Relaxed crystal structures

CdTeI (C2/m), relaxed in HSE06+D3:
{"group": "C2/m", "cell": {"a": 12.414, "b": 4.413, "c": 7.674, "beta": 95.37}, "sites": [["Cd", "4i", 0.0731, 0, 0.2873], ["Te", "4i", 0.3942, 0, 0.9246], ["I", "4i", 0.15, 0, 0.6427]]}
